Relaxed structures: Ir(111) on HfSiO4(100) (zircon structure)

The metal film is strained to fit the substrate, and the learned potential PET-MAD placed it. DFT then relaxed the substrate's upper half and the film's two nearest planes, with the rest of the film rigid.

The strained film alone (48 Ir atoms), relaxed in r2SCAN+rVV10:
48
Lattice="5.9641 0 0 0 13.1332 0 0 0 28.5514" pbc="T T F"
Ir 4.5 1.596 16.44
Ir 0.096 3.699 16.426
Ir 1.624 5.889 16.414
Ir 0.484 8.163 16.438
Ir 4.887 10.265 16.428
Ir 3.357 12.455 16.413
Ir 1.849 1.606 16.451
Ir 3.348 3.879 16.481
Ir 4.872 6.067 16.475
Ir 3.132 8.172 16.453
Ir 1.635 10.444 16.481
Ir 0.112 12.633 16.475
Ir 1.774 0.016 18.575
Ir 4.689 0.065 18.624
Ir 0.282 2.196 18.576
Ir 3.199 2.258 18.633
Ir 1.704 4.408 18.578
Ir 4.767 4.428 18.627
Ir 0.292 6.632 18.625
Ir 3.211 6.582 18.578
Ir 1.783 8.824 18.634
Ir 4.7 8.763 18.578
Ir 0.216 10.995 18.628
Ir 3.279 10.974 18.578
Ir 0.255 0.69 20.731
Ir 3.237 0.69 20.731
Ir 1.746 2.879 20.731
Ir 4.728 2.879 20.731
Ir 0.255 5.067 20.731
Ir 3.237 5.067 20.731
Ir 1.746 7.256 20.731
Ir 4.728 7.256 20.731
Ir 0.255 9.445 20.731
Ir 3.237 9.445 20.731
Ir 1.746 11.634 20.731
Ir 4.728 11.634 20.731
Ir 1.746 1.419 22.944
Ir 4.728 1.419 22.944
Ir 0.255 3.608 22.944
Ir 3.237 3.608 22.944
Ir 1.746 5.797 22.944
Ir 4.728 5.797 22.944
Ir 0.255 7.986 22.944
Ir 3.237 7.986 22.944
Ir 1.746 10.175 22.944
Ir 4.728 10.175 22.944
Ir 0.255 12.364 22.944
Ir 3.237 12.364 22.944

The substrate's slab alone (12 Hf, 48 O and 12 Si atoms), relaxed in r2SCAN+rVV10:
72
Lattice="5.9641 0 0 0 13.1332 0 0 0 28.5514" pbc="T T F"
O 2.48 1.641 5.5
O 3.483 4.925 5.5
O 2.48 8.208 5.5
O 3.483 11.491 5.5
O 4.838 0.458 6.553
Si 3.689 1.641 6.557
O 4.838 2.825 6.553
O 1.126 3.742 6.553
Si 2.274 4.925 6.557
O 1.126 6.108 6.553
O 4.838 7.025 6.553
Si 3.689 8.208 6.557
O 4.838 9.391 6.553
O 1.126 10.308 6.553
Si 2.274 11.491 6.557
O 1.126 12.674 6.553
Hf 0.808 1.641 6.723
Hf 5.156 4.925 6.723
Hf 0.808 8.208 6.723
Hf 5.156 11.491 6.723
O 2.705 1.641 7.901
O 3.259 4.925 7.901
O 2.705 8.208 7.901
O 3.259 11.492 7.901
O 0.346 1.642 8.747
O 5.618 4.925 8.747
O 0.346 8.208 8.747
O 5.618 11.492 8.747
O 4.144 0.427 9.956
Hf 2.237 1.642 9.956
Si 5.219 1.642 9.956
O 4.144 2.856 9.956
O 1.82 3.711 9.956
Si 0.746 4.925 9.956
Hf 3.728 4.925 9.956
O 1.82 6.139 9.956
O 4.144 6.994 9.956
Hf 2.237 8.208 9.956
Si 5.219 8.208 9.956
O 4.144 9.423 9.956
O 1.82 10.277 9.956
Si 0.746 11.492 9.956
Hf 3.728 11.492 9.956
O 1.82 12.706 9.956
O 0.347 1.642 11.165
O 5.617 4.925 11.165
O 0.347 8.208 11.165
O 5.617 11.492 11.165
O 2.705 1.642 12.011
O 3.259 4.925 12.011
O 2.705 8.208 12.011
O 3.259 11.492 12.011
Hf 0.808 1.642 13.189
Hf 5.156 4.925 13.189
Hf 0.808 8.208 13.189
Hf 5.156 11.492 13.189
O 4.838 0.459 13.359
Si 3.689 1.642 13.354
O 4.838 2.825 13.358
O 1.125 3.742 13.358
Si 2.274 4.925 13.354
O 1.126 6.108 13.359
O 4.838 7.025 13.359
Si 3.689 8.208 13.354
O 4.838 9.391 13.358
O 1.125 10.308 13.358
Si 2.274 11.492 13.354
O 1.126 12.675 13.359
O 2.48 1.642 14.411
O 3.483 4.925 14.411
O 2.48 8.208 14.411
O 3.483 11.491 14.411

The strained film alone (48 Ir atoms), relaxed in r2SCAN+rVV10:
48
Lattice="5.9641 0 0 0 13.1332 0 0 0 28.5514" pbc="T T F"
Ir 1.736 1.137 16.816
Ir 4.719 1.137 16.816
Ir 0.245 3.326 16.816
Ir 3.227 3.326 16.816
Ir 1.736 5.515 16.816
Ir 4.719 5.515 16.816
Ir 0.245 7.704 16.816
Ir 3.227 7.704 16.816
Ir 1.736 9.892 16.816
Ir 4.719 9.892 16.816
Ir 0.245 12.081 16.816
Ir 3.227 12.081 16.816
Ir 0.245 1.754 18.965
Ir 3.227 1.754 18.965
Ir 1.736 3.943 18.965
Ir 4.718 3.943 18.965
Ir 0.245 6.131 18.965
Ir 3.227 6.131 18.965
Ir 1.736 8.32 18.965
Ir 4.718 8.32 18.965
Ir 0.245 10.509 18.965
Ir 3.227 10.509 18.965
Ir 1.736 12.698 18.965
Ir 4.718 12.698 18.965
Ir 0.244 0.217 21.089
Ir 3.226 0.217 21.089
Ir 1.735 2.406 21.089
Ir 4.718 2.406 21.089
Ir 0.244 4.595 21.089
Ir 3.226 4.595 21.089
Ir 1.735 6.784 21.089
Ir 4.718 6.784 21.089
Ir 0.244 8.973 21.089
Ir 3.226 8.973 21.089
Ir 1.735 11.161 21.089
Ir 4.718 11.161 21.089
Ir 1.735 0.947 23.303
Ir 4.717 0.947 23.303
Ir 0.244 3.136 23.303
Ir 3.226 3.136 23.303
Ir 1.735 5.324 23.303
Ir 4.717 5.324 23.303
Ir 0.244 7.513 23.303
Ir 3.226 7.513 23.303
Ir 1.735 9.702 23.303
Ir 4.717 9.702 23.303
Ir 0.244 11.891 23.303
Ir 3.226 11.891 23.303
